Relaxed structures: P-3m1 PtSe2(0001) on I4/mcm Cr5B3(112)

4 cells of PtSe2(0001) on 1 of Cr5B3(112), with [1-100] along [11-1]; the film is strained by +2.4% and −3.6% in the plane and +1.3% along its normal. The learned potential PET-MAD placed the film on the substrate, for up to three pairs of terminations. DFT then relaxed up to 6 Å on each side of the interface, with the rest of the substrate held and the rest of the film rigid, and the same atoms of each slab alone.

The interface (24 B, 40 Cr, 12 Pt and 24 Se atoms), relaxed in r2SCAN+rVV10:
100
Lattice="6.2281 0 0 0 7.6429 0 0 0 40.32" pbc="T T F"
Cr 1.648 5.732 7.103
Cr 5.505 4.448 7.181
B 3.849 5.733 7.188
Cr 5.503 7.016 7.183
B 4.306 1.051 7.808
B 4.309 2.771 7.807
B 1.113 0.047 7.965
Cr 2.353 1.911 8.036
B 1.112 3.775 7.966
Cr 0.001 1.911 8.117
Cr 3.136 4.359 8.625
B 4.806 5.731 8.645
Cr 3.136 7.106 8.627
Cr 0.792 5.732 9.001
Cr 5.45 0.008 9.367
Cr 5.45 3.815 9.371
Cr 3.948 1.912 9.81
Cr 1.524 0.603 10.061
Cr 1.525 3.218 10.061
B 6.057 1.911 10.215
Cr 4.658 5.732 10.759
B 3.5 3.825 10.869
B 0.371 4.826 10.913
B 0.37 6.637 10.913
B 3.501 7.64 10.868
Cr 2.323 5.733 11.05
B 0.923 1.911 11.63
Cr 5.458 0.601 11.788
Cr 5.458 3.221 11.788
Cr 3.043 1.911 12.005
Cr 1.539 0 12.414
Cr 1.539 3.821 12.414
Cr 0.034 5.732 12.823
Cr 3.847 4.422 13.04
Cr 3.847 7.042 13.04
B 2.157 5.732 13.21
Cr 0.771 1.911 13.786
B 2.719 1.004 13.918
B 2.719 2.818 13.918
B 5.827 3.832 13.931
B 5.827 7.633 13.93
Cr 4.657 1.911 14.08
B 3.264 5.732 14.623
Cr 1.565 4.418 14.791
Cr 1.565 7.047 14.791
Cr 5.405 5.732 15.071
Cr 3.895 3.838 15.44
Cr 3.896 7.626 15.44
Cr 2.344 1.911 15.82
Cr 6.175 0.581 16.076
Cr 6.175 3.24 16.076
B 4.487 1.911 16.227
Cr 3.106 5.732 16.714
B 1.928 3.846 16.936
B 1.928 7.618 16.935
B 5.04 4.86 17.08
Cr 0.752 5.731 17.058
B 5.041 6.603 17.079
Cr 3.906 0.568 17.71
B 5.5 1.91 17.699
Cr 3.904 3.252 17.71
Cr 1.348 1.911 17.851
Cr 0.081 0.034 18.522
Cr 0.079 3.787 18.525
Se 1.146 5.73 19.473
Se 4.066 0.049 20.019
Se 4.067 3.753 20.021
Se 1.094 1.902 20.168
Pt 3.083 5.721 21.25
Pt 6.164 0.032 21.397
Pt 6.161 3.759 21.402
Pt 3.142 1.899 21.53
Se 5.209 5.718 22.581
Se 2.046 3.905 22.652
Se 2.047 7.536 22.653
Se 5.16 1.891 22.932
Se 1.116 1.894 25.258
Se 4.23 3.805 25.258
Se 1.116 5.715 25.258
Se 4.23 7.626 25.258
Pt 3.228 1.895 26.579
Pt 0.114 3.806 26.579
Pt 3.228 5.716 26.579
Pt 0.114 7.627 26.579
Se 5.34 1.895 27.9
Se 2.226 3.806 27.9
Se 5.34 5.717 27.9
Se 2.226 7.628 27.9
Se 1.291 1.888 30.617
Se 4.405 3.799 30.617
Se 1.291 5.71 30.617
Se 4.405 7.621 30.617
Pt 3.409 1.888 31.92
Pt 0.295 3.799 31.92
Pt 3.409 5.71 31.92
Pt 0.295 7.62 31.92
Se 5.525 1.889 33.246
Se 2.411 3.799 33.246
Se 5.525 5.71 33.246
Se 2.411 7.621 33.246

The slab of I4/mcm Cr5B3(112) alone (24 B and 40 Cr atoms), relaxed in r2SCAN+rVV10:
64
Lattice="6.2281 0 0 0 7.6429 0 0 0 25.6" pbc="T T F"
Cr 1.648 5.732 7.233
Cr 5.505 4.448 7.311
B 3.849 5.733 7.318
Cr 5.503 7.016 7.313
B 4.306 1.051 7.938
B 4.309 2.771 7.937
B 1.113 0.047 8.095
B 1.112 3.775 8.096
Cr 0.001 1.911 8.248
Cr 2.353 1.911 8.166
Cr 3.136 4.359 8.755
B 4.806 5.731 8.775
Cr 3.136 7.106 8.757
Cr 0.792 5.732 9.131
Cr 5.45 0.008 9.497
Cr 5.45 3.815 9.501
Cr 3.948 1.912 9.94
Cr 1.524 0.603 10.191
Cr 1.525 3.218 10.191
B 6.057 1.911 10.345
Cr 4.658 5.732 10.889
B 3.5 3.825 10.999
B 0.371 4.826 11.043
B 0.37 6.637 11.043
B 3.501 7.64 10.998
Cr 2.323 5.733 11.181
B 0.923 1.911 11.76
Cr 5.458 0.601 11.918
Cr 5.458 3.221 11.918
Cr 3.043 1.911 12.135
Cr 1.539 0 12.544
Cr 1.539 3.821 12.544
Cr 0.034 5.732 12.953
Cr 3.847 4.422 13.17
Cr 3.847 7.042 13.17
B 2.157 5.732 13.341
Cr 0.766 1.911 13.907
B 2.72 1.003 14.049
B 2.72 2.818 14.049
B 5.822 3.832 14.068
B 5.822 7.632 14.068
Cr 4.658 1.911 14.205
B 3.263 5.732 14.765
Cr 1.561 4.42 14.908
Cr 1.561 7.045 14.907
Cr 5.381 5.732 15.207
Cr 3.89 0.002 15.597
Cr 3.89 3.82 15.597
Cr 2.312 1.911 15.938
Cr 6.188 0.585 16.237
Cr 6.188 3.236 16.237
B 4.515 1.911 16.37
Cr 3.097 5.732 16.861
B 1.944 3.899 17.09
Cr 0.721 5.732 17.093
B 1.944 7.565 17.09
B 4.997 4.87 17.273
B 4.997 6.594 17.273
Cr 3.866 0.588 17.79
Cr 3.866 3.234 17.79
Cr 1.467 1.911 17.914
B 5.525 1.911 18.005
Cr 0.211 3.861 18.424
Cr 0.211 7.603 18.424

The strained slab of P-3m1 PtSe2(0001) alone (12 Pt and 24 Se atoms), relaxed in r2SCAN+rVV10:
36
Lattice="6.2281 0 0 0 7.6429 0 0 0 26.88" pbc="T T F"
Se 0.992 1.896 6.777
Se 4.106 3.807 6.777
Se 0.991 5.719 6.776
Se 4.105 7.629 6.778
Pt 3.108 1.897 8.101
Pt 6.223 3.807 8.101
Pt 3.108 5.717 8.101
Pt 6.222 7.629 8.101
Se 5.227 1.896 9.403
Se 2.112 3.806 9.404
Se 5.227 5.717 9.404
Se 2.112 7.628 9.402
Se 1.183 1.903 12.116
Se 4.297 3.814 12.116
Se 1.183 5.725 12.116
Se 4.297 7.636 12.116
Pt 3.296 1.905 13.437
Pt 0.182 3.815 13.437
Pt 3.296 5.726 13.437
Pt 0.182 7.637 13.437
Se 5.407 1.905 14.757
Se 2.293 3.816 14.757
Se 5.407 5.726 14.757
Se 2.293 7.637 14.757
Se 1.358 1.898 17.474
Se 4.472 3.809 17.474
Se 1.358 5.72 17.474
Se 4.472 7.63 17.474
Pt 3.476 1.898 18.778
Pt 0.362 3.808 18.778
Pt 3.476 5.719 18.778
Pt 0.362 7.63 18.778
Se 5.593 1.898 20.104
Se 2.479 3.809 20.104
Se 5.593 5.72 20.104
Se 2.479 7.63 20.104

The interface (24 B, 40 Cr, 12 Pt and 24 Se atoms), relaxed in r2SCAN+rVV10:
100
Lattice="6.2281 0 0 0 7.6429 0 0 0 40.32" pbc="T T F"
B 4.266 1.076 7.077
B 4.266 2.751 7.077
Cr 2.36 1.913 7.177
B 1.188 0.098 7.318
B 1.188 3.731 7.32
Cr 0.005 1.912 7.367
B 4.806 5.733 7.795
Cr 3.174 4.392 7.926
Cr 3.174 7.074 7.928
Cr 0.836 5.734 8.156
Cr 5.489 3.856 8.41
Cr 5.489 7.611 8.407
Cr 3.937 1.911 9.057
Cr 1.57 0.623 9.314
Cr 1.569 3.197 9.313
B 6.052 1.911 9.415
Cr 4.668 5.732 9.947
B 3.522 3.832 10.074
B 0.379 4.83 10.06
B 0.379 6.633 10.06
B 3.522 7.633 10.073
Cr 2.344 5.733 10.227
B 0.915 1.911 10.84
Cr 5.463 0.575 10.949
Cr 5.462 3.245 10.95
Cr 3.075 1.912 11.202
Cr 1.541 3.83 11.609
Cr 1.541 7.636 11.61
Cr 0.034 5.732 12
Cr 3.847 4.422 12.217
Cr 3.847 7.042 12.217
B 2.157 5.732 12.388
Cr 0.771 1.911 12.948
B 5.825 0 13.1
B 2.711 1.009 13.1
B 2.711 2.813 13.1
B 5.825 3.821 13.1
Cr 4.65 1.915 13.249
B 3.268 5.733 13.814
Cr 1.581 4.425 13.994
Cr 1.58 7.04 13.975
Cr 5.396 5.73 14.212
Cr 3.9 0 14.584
Cr 3.901 3.826 14.59
Cr 2.374 1.907 15.002
Cr 6.192 0.603 15.26
Cr 6.204 3.225 15.27
B 4.509 1.92 15.402
Cr 3.111 5.734 15.968
B 5.065 4.827 16.129
B 5.07 6.636 16.113
B 1.929 7.64 16.115
B 1.93 3.816 16.155
Cr 0.753 5.72 16.276
Cr 3.91 0.585 16.91
B 5.574 1.913 16.873
Cr 3.911 3.249 16.941
Cr 1.465 1.889 17.156
Cr 0.061 0.014 17.62
Cr 0.041 3.792 17.686
Cr 4.686 5.742 17.984
Cr 2.241 4.489 18.238
Cr 2.302 6.926 18.156
B 0.521 5.736 18.446
Se 4.359 0.167 19.261
Se 4.323 3.794 19.322
Se 1.161 2.353 19.469
Se 1.462 6.032 20.235
Pt 5.283 2.057 20.971
Pt 2.422 3.898 21.162
Pt 5.905 6.002 22.25
Pt 2.076 7.49 22.36
Se 3.304 1.948 22.479
Se 0.304 3.699 22.465
Se 6.12 0.659 22.79
Se 3.582 5.603 22.765
Se 1.336 1.768 25.636
Se 4.45 3.679 25.636
Se 1.336 5.589 25.636
Se 4.45 7.5 25.636
Pt 5.452 1.769 26.957
Pt 2.337 3.68 26.957
Pt 5.452 5.59 26.957
Pt 2.337 7.501 26.957
Se 3.34 1.77 28.278
Se 0.226 3.68 28.278
Se 3.34 5.591 28.278
Se 0.226 7.502 28.278
Se 1.161 1.762 30.995
Se 4.275 3.673 30.995
Se 1.161 5.584 30.995
Se 4.275 7.495 30.995
Pt 5.271 1.762 32.298
Pt 2.157 3.673 32.298
Pt 5.271 5.584 32.298
Pt 2.157 7.494 32.298
Se 3.154 1.763 33.624
Se 0.04 3.673 33.624
Se 3.154 5.584 33.624
Se 0.04 7.495 33.624

The slab of I4/mcm Cr5B3(112) alone (24 B and 40 Cr atoms), relaxed in r2SCAN+rVV10:
64
Lattice="6.2281 0 0 0 7.6429 0 0 0 25.6" pbc="T T F"
B 4.266 1.076 7.126
B 4.266 2.751 7.126
Cr 2.36 1.913 7.226
B 1.188 0.098 7.367
Cr 0.005 1.912 7.416
B 1.188 3.731 7.369
B 4.806 5.733 7.844
Cr 3.174 4.392 7.975
Cr 3.174 7.074 7.977
Cr 0.836 5.734 8.205
Cr 5.489 3.856 8.459
Cr 5.489 7.611 8.457
Cr 3.937 1.911 9.106
Cr 1.57 0.623 9.363
Cr 1.569 3.197 9.362
B 6.052 1.911 9.464
Cr 4.668 5.732 9.996
B 3.522 3.832 10.123
B 0.379 4.83 10.109
B 0.379 6.633 10.109
B 3.522 7.633 10.123
Cr 2.344 5.733 10.276
B 0.915 1.911 10.89
Cr 5.463 0.575 10.999
Cr 5.462 3.245 10.999
Cr 3.075 1.912 11.252
Cr 1.541 3.83 11.658
Cr 1.541 7.636 11.66
Cr 0.034 5.732 12.049
Cr 3.847 4.422 12.266
Cr 3.847 7.042 12.266
B 2.157 5.732 12.437
Cr 0.771 1.911 12.998
B 5.825 0 13.149
B 2.711 1.009 13.149
B 2.711 2.813 13.149
B 5.825 3.821 13.149
Cr 4.645 1.911 13.301
B 3.265 5.732 13.855
Cr 1.572 4.422 14.03
Cr 1.572 7.043 14.03
Cr 5.394 5.732 14.259
Cr 3.907 0 14.648
Cr 3.907 3.822 14.648
Cr 2.355 1.911 15.066
Cr 6.188 0.617 15.319
Cr 6.188 3.205 15.319
B 4.502 1.911 15.484
Cr 3.113 5.732 15.984
B 1.929 3.83 16.153
B 5.053 4.826 16.19
B 5.053 6.639 16.19
B 1.929 7.635 16.153
Cr 0.743 5.732 16.296
Cr 3.884 0.578 16.995
Cr 3.884 3.243 16.995
B 5.559 1.911 17.115
Cr 1.509 1.911 17.219
Cr 0.077 3.845 17.647
Cr 0.077 7.619 17.647
Cr 4.622 5.733 18.022
Cr 2.341 4.58 18.123
Cr 2.341 6.885 18.123
B 0.545 5.732 18.512

The interface (24 B, 40 Cr, 12 Pt and 24 Se atoms), relaxed in r2SCAN+rVV10:
100
Lattice="6.2281 0 0 0 7.6429 0 0 0 40.32" pbc="T T F"
B 2.558 1.91 6.977
Cr 0.762 0.754 7.341
Cr 0.762 3.066 7.34
Cr 4.696 1.914 7.476
Cr 2.989 0.036 7.839
Cr 2.985 3.787 7.84
Cr 1.564 5.731 8.242
B 3.757 5.733 8.42
Cr 5.437 4.384 8.463
Cr 5.438 7.082 8.46
Cr 2.357 1.91 9.158
B 1.153 0.01 9.324
B 4.277 1.006 9.307
B 4.276 2.817 9.307
B 1.153 3.811 9.322
Cr 6.21 1.912 9.5
B 4.809 5.733 9.982
Cr 3.122 4.441 10.146
Cr 3.122 7.024 10.147
Cr 0.743 5.733 10.376
Cr 5.431 3.829 10.802
Cr 5.431 7.638 10.801
Cr 3.929 1.911 11.214
Cr 1.514 0.599 11.431
Cr 1.515 3.222 11.431
B 6.048 1.911 11.611
Cr 4.654 5.732 12.151
B 3.48 0 12.302
B 3.48 3.821 12.302
B 0.366 4.83 12.302
B 0.366 6.634 12.302
Cr 2.307 5.732 12.454
B 0.92 1.911 13.015
Cr 5.458 0.601 13.185
Cr 5.458 3.221 13.185
Cr 3.043 1.911 13.402
Cr 1.537 0.011 13.791
Cr 1.537 3.81 13.791
Cr 0.018 5.732 14.203
Cr 3.851 4.397 14.462
Cr 3.851 7.067 14.462
B 2.162 5.732 14.562
Cr 0.756 1.911 15.21
B 5.799 0.016 15.347
B 5.799 3.806 15.348
B 2.695 1.013 15.352
B 2.695 2.809 15.352
Cr 4.631 1.911 15.464
B 3.264 5.732 15.955
Cr 1.538 4.447 16.117
Cr 1.538 7.018 16.117
Cr 5.394 5.732 16.383
Cr 3.85 0.015 16.922
Cr 3.85 3.806 16.923
Cr 2.33 1.91 17.311
Cr 6.113 0.575 17.533
Cr 6.114 3.248 17.539
B 4.49 1.911 17.614
B 1.924 3.898 18.042
Cr 3.089 5.731 18.015
B 1.925 7.566 18.043
B 5.01 4.887 18.306
B 5.009 6.577 18.306
Cr 0.721 5.736 18.451
Se 6.035 0.082 19.991
Se 6.036 3.719 20.004
Se 2.895 1.896 20.072
Se 2.916 5.715 20.309
Pt 3.926 0.001 21.46
Pt 0.863 1.895 21.499
Pt 3.926 3.787 21.463
Pt 0.808 5.711 21.468
Se 4.952 1.894 22.742
Se 1.82 3.801 22.818
Se 4.941 5.718 22.787
Se 1.815 7.621 22.809
Se 2.745 1.895 25.402
Se 5.859 3.806 25.402
Se 2.745 5.716 25.402
Se 5.859 7.627 25.402
Pt 0.632 1.896 26.723
Pt 3.746 3.807 26.723
Pt 0.632 5.718 26.723
Pt 3.746 7.628 26.723
Se 4.749 1.896 28.043
Se 1.635 3.807 28.043
Se 4.749 5.718 28.043
Se 1.635 7.629 28.043
Se 2.57 1.889 30.76
Se 5.684 3.8 30.76
Se 2.57 5.711 30.76
Se 5.684 7.622 30.76
Pt 0.452 1.889 32.063
Pt 3.566 3.8 32.063
Pt 0.452 5.711 32.063
Pt 3.566 7.621 32.063
Se 4.563 1.89 33.389
Se 1.449 3.8 33.389
Se 4.563 5.711 33.389
Se 1.449 7.622 33.389

The slab of I4/mcm Cr5B3(112) alone (24 B and 40 Cr atoms), relaxed in r2SCAN+rVV10:
64
Lattice="6.2281 0 0 0 7.6429 0 0 0 25.6" pbc="T T F"
B 2.558 1.91 7.127
Cr 0.762 0.754 7.49
Cr 0.762 3.066 7.489
Cr 4.696 1.914 7.626
Cr 2.989 0.036 7.988
Cr 2.985 3.787 7.99
Cr 1.564 5.731 8.392
Cr 5.437 4.384 8.612
B 3.757 5.733 8.569
Cr 5.438 7.082 8.61
Cr 2.357 1.91 9.308
B 1.153 0.01 9.474
B 4.277 1.006 9.456
B 4.276 2.817 9.457
B 1.153 3.811 9.472
Cr 6.21 1.912 9.649
B 4.809 5.733 10.132
Cr 3.122 4.441 10.296
Cr 3.122 7.024 10.296
Cr 0.743 5.733 10.526
Cr 5.431 3.829 10.951
Cr 5.431 7.638 10.95
Cr 3.929 1.911 11.364
Cr 1.514 0.599 11.58
Cr 1.515 3.222 11.58
B 6.048 1.911 11.76
Cr 4.654 5.732 12.3
B 3.48 0 12.452
B 3.48 3.821 12.452
B 0.366 4.83 12.452
B 0.366 6.634 12.452
Cr 2.307 5.732 12.603
B 0.92 1.911 13.164
Cr 5.458 0.601 13.335
Cr 5.458 3.221 13.335
Cr 3.043 1.911 13.552
Cr 1.53 0.01 13.958
Cr 1.53 3.811 13.958
Cr 0.021 5.732 14.345
Cr 3.854 4.401 14.62
Cr 3.854 7.063 14.62
B 2.172 5.732 14.723
Cr 0.764 1.911 15.337
B 5.806 0.009 15.476
B 2.719 1.009 15.502
B 2.719 2.812 15.502
B 5.806 3.812 15.476
Cr 4.654 1.911 15.618
B 3.275 5.732 16.143
Cr 1.545 4.443 16.259
Cr 1.545 7.021 16.26
Cr 5.392 5.732 16.537
Cr 3.822 0.028 17.163
Cr 3.822 3.793 17.163
Cr 2.269 1.911 17.383
Cr 6.147 0.576 17.608
Cr 6.147 3.245 17.608
B 4.503 1.911 17.791
Cr 3.093 5.732 18.168
B 1.897 3.904 18.261
Cr 0.715 5.732 18.348
B 1.897 7.561 18.261
B 5.038 4.884 18.519
B 5.038 6.581 18.519
